Relaxed structures: P-3m1 TiSe2(0001) on Im-3m K(111)

13 cells of TiSe2(0001) on 3 of K(111), with [7-5-20] along [1-21]; the film is strained by +1.6% and +1.6% in the plane and −0.8% along its normal. The learned potential PET-MAD placed the film on the substrate, for up to three pairs of terminations. DFT then relaxed up to 6 Å on each side of the interface, with the rest of the substrate held and the rest of the film rigid, and the same atoms of each slab alone.

The interface (24 K, 52 Se and 26 Ti atoms), relaxed in r2SCAN+rVV10:
102
Lattice="0 12.9921 0 -11.2515 -6.4961 0 0 0 33.6" pbc="T T F"
K -3.757 -2.168 6.696
K -7.508 4.329 6.696
K -0.007 4.329 6.696
K -7.511 -0.004 8.021
K -0.01 -0.004 8.021
K -3.76 6.492 8.021
K -7.508 -4.335 9.347
K -3.757 2.161 9.347
K -0.007 8.657 9.347
K -3.756 -2.168 11.104
K -7.506 4.328 11.104
K -0.005 4.328 11.104
K -11.074 6.49 12.017
K -7.368 0.151 12.066
K -4.019 6.435 12.145
K -6.427 -2.645 15.528
K -4.922 2.236 15.467
K -10.229 3.494 15.485
K -10.312 -4.09 15.6
K -2.084 -0.353 15.559
K -1.905 5.031 15.643
K -7.389 6.274 15.555
K -2.845 8.839 15.575
K -9.386 -0.227 15.668
Se -8.202 -4.449 17.854
Se -10.886 -1.94 17.888
Se -7.385 -0.899 17.941
Se -4.015 0.058 17.923
Se -0.516 1.029 17.914
Se -9.127 5.065 17.935
Se -1.339 10.54 17.9
Se -10.029 1.589 17.991
Se -6.62 2.572 17.973
Se -3.138 3.497 17.95
Se -5.59 6.022 17.963
Se -2.203 7.038 17.992
Se -4.766 9.535 17.966
Ti -8.823 -2.444 19.428
Ti -9.706 7.064 19.447
Ti -5.389 -1.44 19.504
Ti -1.955 -0.438 19.47
Ti -7.997 1.079 19.531
Ti -4.571 2.045 19.513
Ti -1.077 3.028 19.462
Ti -10.575 3.593 19.516
Ti -7.105 4.573 19.507
Ti -3.651 5.527 19.534
Ti -0.192 6.553 19.517
Ti -6.216 8.029 19.482
Ti -2.77 9.06 19.522
Se -10.291 -3.944 20.901
Se -6.847 -2.967 20.933
Se -9.428 -0.489 20.95
Se -2.522 1.538 20.949
Se -11.171 5.585 20.94
Se -7.709 6.569 20.946
Se -3.372 -1.946 20.967
Se -5.989 0.533 20.991
Se -8.576 3.072 20.989
Se -5.112 4.035 20.996
Se -1.621 5.01 20.964
Se -4.225 7.538 20.981
Se -0.76 8.548 20.981
Se -8.285 -4.455 23.975
Se -10.881 -1.957 23.975
Se -7.419 -0.957 23.975
Se -3.957 0.042 23.975
Se -0.495 1.041 23.975
Se -10.016 1.541 23.975
Se -6.554 2.541 23.975
Se -3.092 3.54 23.975
Se -9.15 5.039 23.975
Se -5.688 6.038 23.975
Se -2.226 7.038 23.975
Se -4.823 9.536 23.975
Se -1.361 10.536 23.975
Ti -8.848 -2.458 25.475
Ti -5.386 -1.459 25.475
Ti -1.924 -0.459 25.475
Ti -7.983 1.04 25.475
Ti -4.521 2.039 25.475
Ti -1.059 3.039 25.475
Ti -10.579 3.538 25.475
Ti -7.117 4.538 25.475
Ti -3.655 5.537 25.475
Ti -0.193 6.537 25.475
Ti -9.714 7.036 25.475
Ti -6.252 8.036 25.475
Ti -2.79 9.035 25.475
Se -10.302 -3.957 26.97
Se -6.84 -2.958 26.97
Se -9.437 -0.459 26.97
Se -5.975 0.54 26.97
Se -2.513 1.539 26.97
Se -8.571 3.038 26.97
Se -5.109 4.038 26.97
Se -1.647 5.037 26.97
Se -11.168 5.537 26.97
Se -7.706 6.536 26.97
Se -4.244 7.536 26.97
Se -0.782 8.535 26.97
Se -3.378 11.034 26.97

The strained slab of P-3m1 TiSe2(0001) alone (52 Se and 26 Ti atoms), relaxed in r2SCAN+rVV10:
78
Lattice="0 12.9921 0 -11.2515 -6.4961 0 0 0 22.4" pbc="T T F"
Se -8.268 -4.449 6.621
Se -10.864 -1.951 6.621
Se -7.402 -0.952 6.621
Se -3.94 0.048 6.622
Se -0.478 1.047 6.621
Se -9.998 1.547 6.62
Se -6.537 2.547 6.621
Se -3.075 3.545 6.621
Se -9.133 5.045 6.62
Se -5.672 6.044 6.621
Se -2.209 7.044 6.62
Se -4.806 9.542 6.621
Se -1.344 10.542 6.62
Ti -8.856 -2.447 8.121
Ti -5.393 -1.447 8.121
Ti -1.932 -0.447 8.119
Ti -7.99 1.051 8.119
Ti -4.529 2.051 8.121
Ti -1.066 3.051 8.12
Ti -10.587 3.549 8.118
Ti -7.126 4.548 8.12
Ti -3.663 5.549 8.119
Ti -0.2 6.548 8.12
Ti -9.722 7.047 8.12
Ti -6.26 8.046 8.12
Ti -2.797 9.046 8.118
Se -10.286 -3.948 9.615
Se -6.823 -2.949 9.615
Se -9.42 -0.451 9.614
Se -5.958 0.549 9.615
Se -2.496 1.548 9.615
Se -8.555 3.047 9.614
Se -5.092 4.047 9.615
Se -1.63 5.047 9.614
Se -11.151 5.546 9.614
Se -7.689 6.545 9.615
Se -4.226 7.545 9.615
Se -0.765 8.544 9.614
Se -3.361 11.043 9.615
Se -8.268 -4.447 12.671
Se -10.864 -1.948 12.671
Se -7.402 -0.949 12.671
Se -3.94 0.05 12.671
Se -0.478 1.05 12.671
Se -9.999 1.549 12.671
Se -6.537 2.549 12.671
Se -3.075 3.548 12.671
Se -9.133 5.047 12.671
Se -5.671 6.047 12.671
Se -2.209 7.046 12.671
Se -4.806 9.545 12.671
Se -1.343 10.544 12.671
Ti -8.831 -2.45 14.17
Ti -5.369 -1.45 14.17
Ti -1.907 -0.451 14.17
Ti -7.965 1.048 14.17
Ti -4.503 2.048 14.17
Ti -1.042 3.047 14.17
Ti -10.562 3.547 14.17
Ti -7.1 4.546 14.17
Ti -3.638 5.545 14.17
Ti -0.176 6.545 14.17
Ti -9.697 7.045 14.17
Ti -6.234 8.044 14.17
Ti -2.772 9.043 14.17
Se -10.285 -3.949 15.665
Se -6.823 -2.95 15.665
Se -9.419 -0.451 15.665
Se -5.957 0.548 15.665
Se -2.495 1.548 15.665
Se -8.554 3.047 15.665
Se -5.092 4.046 15.665
Se -1.63 5.045 15.665
Se -11.15 5.545 15.665
Se -7.688 6.545 15.665
Se -4.226 7.544 15.665
Se -0.764 8.543 15.665
Se -3.361 11.042 15.665
